Relaxed structures: Im-3 CoSb3(110) on R-3m RbLaSe2(10-14)

2 cells of CoSb3(110) on 3 of RbLaSe2(10-14), with [001] along [20-2-1]; the film is strained by +4.5% and +4.3% in the plane and −2.6% along its normal. The learned potential PET-MAD placed the film on the substrate, for up to three pairs of terminations. DFT then relaxed up to 6 Å on each side of the interface, with the rest of the substrate held and the rest of the film rigid, and the same atoms of each slab alone.

The interface (32 Co, 18 La, 18 Rb, 96 Sb and 36 Se atoms), relaxed in r2SCAN+rVV10:
200
Lattice="0 9.4079 0 -13.3284 0 0 0 0 56" pbc="T T F"
Se -8.885 1.649 6.665
Se -4.442 1.649 6.665
Se 0 1.649 6.665
Rb -11.104 8.343 6.744
Rb -6.662 8.343 6.744
Rb -2.219 8.343 6.744
La -11.109 3.541 7.045
La -6.666 3.541 7.045
La -2.223 3.541 7.045
Se -8.89 5.635 7.052
Se -4.447 5.635 7.052
Se -0.004 5.635 7.052
Se -11.109 3.689 9.949
Se -6.666 3.689 9.949
Se -2.224 3.689 9.949
La -8.889 5.773 10.041
La -4.446 5.773 10.041
La -0.003 5.773 10.041
Rb -8.887 1.017 10.05
Rb -4.444 1.017 10.05
Rb -0.001 1.017 10.05
Se -11.114 7.802 10.239
Se -6.671 7.802 10.239
Se -2.228 7.802 10.239
Se -8.886 5.765 13.081
Se -4.443 5.765 13.081
Se 0 5.765 13.081
Rb -11.107 3.114 13.275
Rb -6.664 3.114 13.275
Rb -2.221 3.114 13.275
La -11.107 7.818 13.275
La -6.664 7.818 13.275
La -2.221 7.818 13.275
Se -8.886 0.463 13.47
Se -4.443 0.463 13.47
Se 0 0.463 13.47
Se -11.107 7.863 16.306
Se -6.664 7.863 16.306
Se -2.221 7.863 16.306
La -8.886 0.508 16.5
La -4.443 0.508 16.5
La 0 0.508 16.5
Rb -8.886 5.212 16.5
Rb -4.443 5.212 16.5
Rb 0 5.212 16.5
Se -11.107 2.561 16.695
Se -6.664 2.561 16.695
Se -2.221 2.561 16.695
Se -13.327 0.594 19.532
Se -8.874 0.587 19.553
Se -4.405 0.582 19.553
La -11.11 2.641 19.699
La -6.616 2.622 19.711
La -2.207 2.654 19.705
Rb -2.212 7.342 19.653
Se -8.852 4.699 19.817
Rb -11.083 7.373 19.766
Rb -6.649 7.373 19.838
Se -4.43 4.702 19.937
Se -13.311 4.72 19.96
Se -6.573 2.719 22.696
Se -2.114 2.72 22.725
Se -11.157 2.817 22.655
La -8.818 4.638 22.772
Se -2.152 6.753 22.877
Rb -13.278 0.046 23.02
La -13.324 4.84 22.961
La -4.356 4.784 22.983
Rb -8.86 0.311 23.127
Rb -4.473 0.009 23.177
Se -10.851 6.816 23.311
Se -6.892 6.793 23.529
Co -2.298 2.45 25.01
Co -8.889 6.955 24.972
Sb -11.044 1.342 25.916
Sb -4.445 3.11 25.898
Sb -4.465 6.245 25.918
Sb -2.13 0.195 25.981
Sb -8.802 4.724 26.082
Sb -10.916 7.856 26.074
Sb -7.834 1.472 26.938
Sb -1.034 3.215 26.935
Sb -1.132 6.168 26.865
Sb -7.711 7.892 26.948
Sb -11.02 4.625 27.938
Sb -4.343 9.398 27.921
Co -12.166 2.244 27.98
Co -5.532 2.319 27.99
Co -12.236 6.96 27.974
Co -5.518 7.016 27.982
Sb -6.615 4.676 28.076
Sb -0.011 9.356 28.058
Sb -9.973 1.412 29.021
Sb -3.296 3.174 29
Sb -3.301 6.111 28.996
Sb -9.984 7.892 29.026
Sb -8.807 4.652 30.022
Sb -2.149 9.362 30.026
Sb -6.606 1.485 30.107
Sb -13.26 3.097 30.126
Sb -13.279 6.162 30.112
Sb -6.593 7.832 30.134
Co -8.852 2.306 31.097
Co -2.188 2.307 31.096
Co -8.852 7.011 31.096
Co -2.188 7.01 31.097
Sb -4.438 1.5 32.07
Sb -11.102 3.116 32.072
Sb -11.103 6.204 32.07
Sb -4.438 7.82 32.072
Sb -2.241 4.66 32.182
Sb -8.905 9.364 32.182
Sb -1.051 1.427 33.173
Sb -7.719 3.181 33.173
Sb -7.715 6.131 33.173
Sb -1.055 7.885 33.173
Co -12.184 2.305 34.205
Co -5.518 2.303 34.205
Sb -4.369 4.655 34.173
Sb -0.003 4.66 34.241
Co -12.182 7.007 34.205
Co -5.52 7.009 34.205
Sb -11.033 9.359 34.173
Sb -6.667 9.364 34.241
Sb -3.313 1.43 35.228
Sb -9.983 3.182 35.23
Sb -9.977 6.134 35.228
Sb -3.319 7.886 35.23
Sb -2.134 4.657 36.227
Sb -8.798 9.361 36.227
Sb -13.265 1.492 36.335
Sb -6.599 3.106 36.338
Sb -6.601 6.196 36.335
Sb -13.263 7.809 36.338
Co -8.852 2.307 37.31
Co -2.188 2.306 37.311
Co -8.852 7.01 37.311
Co -2.188 7.011 37.31
Sb -11.103 1.5 38.284
Sb -4.438 3.116 38.286
Sb -4.438 6.204 38.284
Sb -11.102 7.82 38.286
Sb -8.905 4.66 38.396
Sb -2.241 9.364 38.396
Sb -7.715 1.427 39.387
Sb -1.055 3.181 39.387
Sb -1.051 6.131 39.387
Sb -7.719 7.885 39.387
Co -12.182 2.303 40.418
Co -5.52 2.305 40.418
Sb -11.033 4.655 40.388
Co -12.184 7.009 40.418
Co -5.518 7.007 40.418
Sb -4.369 9.359 40.388
Sb -6.667 4.66 40.455
Sb -0.003 9.364 40.455
Sb -9.977 1.43 41.442
Sb -3.319 3.182 41.444
Sb -3.313 6.134 41.442
Sb -9.983 7.886 41.444
Sb -8.798 4.657 42.441
Sb -2.134 9.361 42.441
Sb -6.601 1.492 42.549
Sb -13.265 6.196 42.549
Sb -13.263 3.106 42.552
Sb -6.599 7.809 42.552
Co -8.852 2.306 43.525
Co -2.188 2.307 43.524
Co -8.852 7.011 43.524
Co -2.188 7.01 43.525
Sb -4.419 1.48 44.519
Sb -11.103 3.12 44.495
Sb -11.083 6.184 44.519
Sb -4.439 7.824 44.495
Sb -2.24 4.657 44.605
Sb -8.904 9.361 44.605
Sb -1.036 1.409 45.574
Sb -7.702 3.161 45.605
Sb -7.7 6.113 45.574
Sb -1.038 7.865 45.605
Co -12.232 2.291 46.645
Co -5.504 2.306 46.642
Sb -4.415 4.676 46.585
Co -12.168 7.01 46.642
Co -5.568 6.995 46.645
Sb -11.079 9.38 46.585
Sb -0.048 4.663 46.703
Sb -6.712 9.367 46.703
Sb -3.201 1.426 47.625
Sb -10.025 3.202 47.597
Sb -9.865 6.13 47.625
Sb -3.361 7.906 47.597
Sb -8.916 0.023 48.621
Sb -2.252 4.727 48.621
Sb -0.113 1.405 48.673
Sb -6.621 3.181 48.715
Sb -6.777 6.109 48.673
Sb -13.285 7.885 48.715
Co -8.76 2.297 49.411
Co -2.095 7.001 49.411

The strained slab of Im-3 CoSb3(110) alone (32 Co and 96 Sb atoms), relaxed in r2SCAN+rVV10:
128
Lattice="0 9.4079 0 -13.3284 0 0 0 0 38.4" pbc="T T F"
Co -2.264 2.473 7.082
Co -8.929 7.177 7.082
Sb -4.442 3.254 7.729
Sb -11.105 7.959 7.729
Sb -2.061 0.183 7.825
Sb -10.893 1.545 7.815
Sb -8.724 4.888 7.825
Sb -4.228 6.248 7.815
Sb -7.862 1.513 8.852
Sb -0.997 3.308 8.919
Sb -1.198 6.217 8.852
Sb -7.66 8.012 8.919
Sb -4.282 0.059 9.756
Co -5.525 2.414 9.842
Sb -10.946 4.764 9.756
Co -12.189 7.119 9.842
Sb -13.28 0.074 9.917
Co -12.106 2.39 9.862
Sb -6.616 4.777 9.917
Co -5.441 7.093 9.862
Sb -9.969 1.493 10.934
Sb -3.309 3.246 10.892
Sb -3.304 6.196 10.934
Sb -9.973 7.95 10.892
Sb -2.111 0.055 11.882
Sb -8.775 4.759 11.882
Sb -6.576 1.577 11.995
Sb -13.225 3.223 12.024
Sb -13.24 6.282 11.995
Sb -6.561 7.927 12.023
Co -8.826 2.406 12.988
Co -2.162 2.407 12.987
Co -8.826 7.111 12.987
Co -2.162 7.11 12.988
Sb -4.413 1.6 13.961
Sb -11.076 3.216 13.963
Sb -11.077 6.304 13.961
Sb -4.412 7.92 13.963
Sb -8.88 0.056 14.073
Sb -2.216 4.76 14.073
Sb -1.025 1.527 15.064
Sb -7.693 3.281 15.064
Sb -7.689 6.231 15.064
Sb -1.029 7.985 15.064
Sb -11.008 0.051 16.064
Sb -6.641 0.056 16.132
Co -12.159 2.405 16.095
Co -5.492 2.403 16.096
Sb -13.305 4.76 16.132
Sb -4.343 4.755 16.064
Co -12.156 7.107 16.096
Co -5.494 7.109 16.095
Sb -3.287 1.53 17.119
Sb -9.957 3.282 17.121
Sb -9.951 6.234 17.119
Sb -3.293 7.986 17.121
Sb -8.772 0.053 18.118
Sb -2.108 4.757 18.118
Sb -13.239 1.592 18.226
Sb -6.573 3.205 18.229
Sb -6.575 6.296 18.226
Sb -13.237 7.91 18.229
Co -8.826 2.407 19.201
Co -2.162 2.406 19.201
Co -8.826 7.11 19.201
Co -2.162 7.111 19.201
Sb -11.077 1.6 20.175
Sb -4.412 3.216 20.177
Sb -4.413 6.304 20.175
Sb -11.076 7.92 20.177
Sb -2.216 0.056 20.287
Sb -8.88 4.76 20.287
Sb -7.689 1.527 21.278
Sb -1.029 3.281 21.278
Sb -1.025 6.231 21.278
Sb -7.693 7.985 21.278
Sb -13.305 0.056 22.346
Sb -4.343 0.051 22.278
Co -12.156 2.403 22.309
Co -5.494 2.405 22.309
Sb -11.008 4.755 22.278
Sb -6.641 4.76 22.346
Co -12.159 7.109 22.309
Co -5.492 7.107 22.309
Sb -9.951 1.53 23.333
Sb -3.293 3.282 23.335
Sb -3.287 6.234 23.333
Sb -9.957 7.986 23.335
Sb -2.108 0.053 24.332
Sb -8.772 4.757 24.332
Sb -6.575 1.592 24.44
Sb -13.237 3.205 24.443
Sb -13.239 6.296 24.44
Sb -6.573 7.91 24.443
Co -8.826 2.406 25.416
Co -2.162 2.407 25.415
Co -8.826 7.111 25.415
Co -2.162 7.11 25.416
Sb -4.393 1.581 26.41
Sb -11.077 3.22 26.386
Sb -11.057 6.285 26.41
Sb -4.413 7.924 26.386
Sb -8.878 0.053 26.496
Sb -2.214 4.757 26.496
Sb -1.01 1.509 27.464
Sb -7.676 3.261 27.496
Sb -7.674 6.213 27.464
Sb -1.012 7.965 27.496
Sb -11.053 0.072 28.476
Co -12.207 2.391 28.536
Co -5.478 2.406 28.533
Sb -4.389 4.776 28.476
Co -12.142 7.11 28.533
Co -5.542 7.095 28.536
Sb -6.687 0.059 28.593
Sb -0.022 4.763 28.593
Sb -3.175 1.526 29.516
Sb -10 3.302 29.488
Sb -9.84 6.229 29.516
Sb -3.335 8.006 29.488
Sb -8.89 0.123 30.512
Sb -2.226 4.827 30.512
Sb -0.087 1.506 30.564
Sb -6.595 3.281 30.606
Sb -6.751 6.21 30.564
Sb -13.259 7.985 30.606
Co -8.734 2.397 31.302
Co -2.07 7.101 31.302

The interface (32 Co, 18 La, 18 Rb, 96 Sb and 36 Se atoms), relaxed in r2SCAN+rVV10:
200
Lattice="0 9.4079 0 -13.3284 0 0 0 0 56" pbc="T T F"
Se -8.885 1.649 6.634
Se -4.442 1.649 6.634
Se 0 1.649 6.634
Rb -11.104 8.343 6.714
Rb -6.662 8.343 6.714
Rb -2.219 8.343 6.714
La -11.109 3.541 7.015
La -6.666 3.541 7.015
La -2.223 3.541 7.015
Se -8.89 5.635 7.022
Se -4.447 5.635 7.022
Se -0.004 5.635 7.022
Se -11.109 3.689 9.919
Se -6.666 3.689 9.919
Se -2.224 3.689 9.919
Rb -8.887 1.017 10.02
Rb -4.444 1.017 10.02
Rb -0.001 1.017 10.02
La -8.889 5.773 10.01
La -4.446 5.773 10.01
La -0.003 5.773 10.01
Se -11.114 7.802 10.208
Se -6.671 7.802 10.208
Se -2.228 7.802 10.208
Se -8.886 5.765 13.05
Se -4.443 5.765 13.05
Se 0 5.765 13.05
Rb -11.107 3.114 13.245
Rb -6.664 3.114 13.245
Rb -2.221 3.114 13.245
La -11.107 7.818 13.245
La -6.664 7.818 13.245
La -2.221 7.818 13.245
Se -8.886 0.463 13.44
Se -4.443 0.463 13.44
Se 0 0.463 13.44
Se -11.107 7.863 16.275
Se -6.664 7.863 16.275
Se -2.221 7.863 16.275
La -8.886 0.508 16.47
La -4.443 0.508 16.47
La 0 0.508 16.47
Rb -8.886 5.212 16.47
Rb -4.443 5.212 16.47
Rb 0 5.212 16.47
Se -11.107 2.561 16.665
Se -6.664 2.561 16.665
Se -2.221 2.561 16.665
Se -8.882 0.559 19.418
Se -4.454 0.537 19.515
Se -0.009 0.538 19.512
Rb -2.215 7.304 19.619
La -11.143 2.591 19.694
La -6.639 2.618 19.683
La -2.225 2.584 19.672
Rb -6.661 7.294 19.74
Rb -11.123 7.305 19.808
Se 0 4.648 19.915
Se -4.441 4.661 19.915
Se -8.897 4.639 20.029
Rb -8.764 0.04 22.557
Se -11.198 2.54 22.686
Se -2.281 2.546 22.659
Se -6.561 2.637 22.667
Se -2.244 6.678 22.826
La -4.407 4.697 22.946
La -0.049 4.684 22.946
La -8.949 4.4 23.018
Rb -4.401 9.339 23.176
Se -10.825 6.64 23.402
Se -6.886 6.614 23.445
Rb -13.314 9.297 23.379
Co -8.903 7.038 24.924
Co -2.204 2.69 24.962
Sb -9.488 9.307 25.846
Sb -0.018 2.926 25.941
Sb -6.808 1.163 26.005
Sb -2.725 4.832 25.96
Sb -13.28 5.881 26.002
Sb -6.857 7.696 26.126
Sb -3.361 1.474 26.763
Sb -10.096 3.013 26.847
Sb -10.015 6.044 26.89
Sb -3.461 7.7 26.903
Sb -5.271 4.507 27.06
Sb -11.93 9.217 27.142
Co -5.595 2.132 27.94
Co -12.251 2.182 28.02
Co -12.242 6.833 27.986
Co -5.604 6.847 28.022
Sb -7.926 2.955 28.838
Sb -1.25 1.361 28.86
Sb -7.895 6.019 28.914
Sb -1.255 7.676 28.851
Sb -12.26 4.498 29.073
Sb -5.585 9.218 29.051
Sb -4.468 3.019 30.037
Sb -11.13 1.277 30.07
Sb -4.466 5.968 30.071
Sb -11.126 7.728 30.063
Sb -1.102 4.502 31.025
Sb -7.767 9.206 31.025
Co -2.253 2.149 31.056
Co -8.915 2.151 31.056
Sb -10.064 4.497 31.092
Co -8.918 6.853 31.056
Co -2.251 6.855 31.056
Sb -3.4 9.201 31.092
Sb -0.052 1.272 32.081
Sb -6.71 3.023 32.08
Sb -6.716 5.976 32.081
Sb -0.046 7.727 32.08
Sb -12.196 4.5 33.078
Sb -5.531 9.204 33.078
Sb -9.996 1.348 33.189
Sb -3.334 2.962 33.187
Sb -3.332 6.052 33.189
Sb -9.998 7.666 33.187
Co -12.249 2.147 34.161
Co -5.585 2.148 34.162
Co -12.249 6.852 34.162
Co -5.585 6.851 34.161
Sb -7.835 1.338 35.137
Sb -1.172 2.953 35.136
Sb -1.171 6.042 35.137
Sb -7.836 7.657 35.136
Sb -5.639 4.498 35.247
Sb -12.303 9.202 35.247
Sb -4.452 1.272 36.239
Sb -11.113 3.027 36.238
Sb -11.116 5.976 36.239
Sb -4.449 7.731 36.238
Sb -7.767 4.502 37.239
Sb -1.102 9.206 37.239
Co -8.918 2.149 37.27
Co -2.251 2.151 37.27
Sb -3.4 4.497 37.306
Co -8.915 6.855 37.27
Co -2.253 6.853 37.27
Sb -10.064 9.201 37.306
Sb -6.716 1.272 38.295
Sb -0.046 3.023 38.294
Sb -0.052 5.976 38.295
Sb -6.71 7.727 38.294
Sb -5.531 4.5 39.292
Sb -12.196 9.204 39.292
Sb -3.332 1.348 39.403
Sb -9.998 2.962 39.401
Sb -9.996 6.052 39.403
Sb -3.334 7.666 39.401
Co -12.249 2.148 40.376
Co -5.585 2.147 40.375
Co -12.249 6.851 40.375
Co -5.585 6.852 40.376
Sb -7.836 2.953 41.35
Sb -1.172 7.657 41.35
Sb -1.171 1.338 41.351
Sb -7.835 6.042 41.351
Sb -12.303 4.498 41.461
Sb -5.639 9.202 41.461
Sb -11.116 1.272 42.452
Sb -4.449 3.027 42.452
Sb -4.452 5.976 42.452
Sb -11.113 7.731 42.452
Co -2.253 2.149 43.484
Co -8.915 2.151 43.484
Sb -10.064 4.497 43.52
Sb -1.102 4.502 43.453
Co -8.918 6.853 43.484
Co -2.251 6.855 43.484
Sb -7.767 9.206 43.453
Sb -3.4 9.201 43.52
Sb -0.06 1.286 44.456
Sb -6.71 3.015 44.467
Sb -6.724 5.989 44.456
Sb -0.045 7.719 44.467
Sb -12.231 4.51 45.506
Sb -5.567 9.214 45.506
Sb -9.971 1.322 45.647
Sb -3.307 6.026 45.647
Sb -3.285 2.976 45.681
Sb -9.949 7.68 45.681
Co -12.266 2.148 46.523
Co -5.602 6.852 46.523
Co -5.577 2.165 46.579
Co -12.242 6.869 46.579
Sb -6.105 4.524 47.344
Sb -12.769 9.228 47.344
Sb -7.771 1.344 47.646
Sb -1.087 3.026 47.645
Sb -1.107 6.048 47.646
Sb -7.752 7.73 47.645
Sb -4.459 1.175 48.599
Sb -11.155 3.026 48.55
Sb -11.123 5.879 48.599
Sb -4.491 7.73 48.55
Sb -1.681 0.097 49.081
Sb -8.345 4.801 49.081
Co -8.99 2.507 49.398
Co -2.326 7.211 49.398

The strained slab of Im-3 CoSb3(110) alone (32 Co and 96 Sb atoms), relaxed in r2SCAN+rVV10:
128
Lattice="0 9.4079 0 -13.3284 0 0 0 0 38.4" pbc="T T F"
Co -2.212 2.38 7.072
Co -8.876 7.083 7.072
Sb -2.859 4.665 7.379
Sb -9.523 9.368 7.379
Sb -0.002 2.868 7.817
Sb -6.666 7.572 7.817
Sb -6.781 1.03 7.885
Sb -0.117 5.733 7.885
Sb -3.437 1.296 8.838
Sb -10.133 2.969 8.785
Sb -10.101 6 8.838
Sb -3.468 7.673 8.785
Sb -5.077 4.475 9.205
Sb -11.741 9.179 9.205
Co -12.261 2.12 9.947
Co -5.652 2.109 9.887
Co -12.316 6.813 9.887
Co -5.597 6.824 9.947
Sb -1.253 1.316 10.799
Sb -7.953 2.948 10.759
Sb -7.917 6.02 10.799
Sb -1.289 7.652 10.759
Sb -12.304 4.466 10.968
Sb -5.639 9.17 10.968
Sb -11.152 1.258 12.023
Sb -4.495 2.989 11.996
Sb -4.487 5.962 12.023
Sb -11.159 7.693 11.996
Co -8.945 2.132 12.987
Co -2.283 2.13 12.987
Sb -10.095 4.479 13.024
Sb -1.133 4.484 12.956
Co -8.948 6.834 12.987
Co -2.281 6.836 12.987
Sb -7.797 9.187 12.956
Sb -3.43 9.183 13.024
Sb -0.082 1.253 14.013
Sb -6.74 3.005 14.011
Sb -6.747 5.957 14.013
Sb -0.076 7.708 14.011
Sb -12.226 4.481 15.009
Sb -5.561 9.185 15.009
Sb -10.026 1.329 15.121
Sb -3.364 2.943 15.118
Sb -3.362 6.033 15.121
Sb -10.028 7.647 15.118
Co -12.279 2.128 16.093
Co -5.615 2.129 16.093
Co -12.279 6.833 16.093
Co -5.615 6.832 16.093
Sb -7.865 1.319 17.069
Sb -1.202 2.934 17.067
Sb -1.201 6.023 17.069
Sb -7.866 7.638 17.067
Sb -5.669 4.479 17.178
Sb -12.333 9.183 17.178
Sb -4.482 1.254 18.17
Sb -11.143 3.008 18.17
Sb -11.146 5.958 18.17
Sb -4.479 7.712 18.17
Co -8.948 2.13 19.201
Co -2.281 2.132 19.201
Sb -7.797 4.484 19.17
Sb -3.43 4.479 19.238
Co -8.945 6.836 19.201
Co -2.283 6.834 19.201
Sb -10.094 9.183 19.238
Sb -1.133 9.187 19.17
Sb -6.747 1.253 20.227
Sb -0.076 3.005 20.225
Sb -0.082 5.957 20.227
Sb -6.74 7.708 20.225
Sb -5.561 4.481 21.223
Sb -12.226 9.185 21.223
Sb -3.362 1.329 21.335
Sb -10.028 2.943 21.332
Sb -10.026 6.033 21.335
Sb -3.364 7.647 21.332
Co -12.279 2.129 22.307
Co -5.615 2.128 22.307
Co -12.279 6.832 22.307
Co -5.615 6.833 22.307
Sb -1.201 1.319 23.283
Sb -7.866 2.934 23.281
Sb -7.865 6.023 23.283
Sb -1.202 7.638 23.281
Sb -12.333 4.479 23.392
Sb -5.669 9.183 23.392
Sb -11.146 1.254 24.384
Sb -4.479 3.008 24.384
Sb -4.482 5.958 24.384
Sb -11.143 7.712 24.384
Co -8.945 2.132 25.415
Co -2.283 2.13 25.415
Sb -1.133 4.484 25.384
Co -8.948 6.834 25.415
Co -2.281 6.836 25.415
Sb -7.797 9.187 25.384
Sb -10.095 4.479 25.452
Sb -3.43 9.183 25.452
Sb -0.09 1.267 26.387
Sb -6.74 2.996 26.398
Sb -6.754 5.971 26.387
Sb -0.075 7.7 26.398
Sb -12.261 4.491 27.438
Sb -5.597 9.195 27.438
Sb -10.001 1.304 27.578
Sb -3.315 2.957 27.613
Sb -3.337 6.008 27.578
Sb -9.979 7.661 27.613
Co -12.296 2.129 28.454
Co -5.607 2.146 28.51
Co -5.632 6.833 28.454
Co -12.272 6.85 28.51
Sb -6.135 4.505 29.276
Sb -12.799 9.209 29.276
Sb -7.801 1.325 29.577
Sb -1.117 3.007 29.576
Sb -1.137 6.029 29.577
Sb -7.782 7.711 29.576
Sb -4.489 1.156 30.53
Sb -11.185 3.007 30.482
Sb -11.153 5.86 30.53
Sb -4.521 7.711 30.482
Sb -1.711 0.078 31.012
Sb -8.375 4.782 31.012
Co -9.02 2.488 31.33
Co -2.356 7.192 31.33
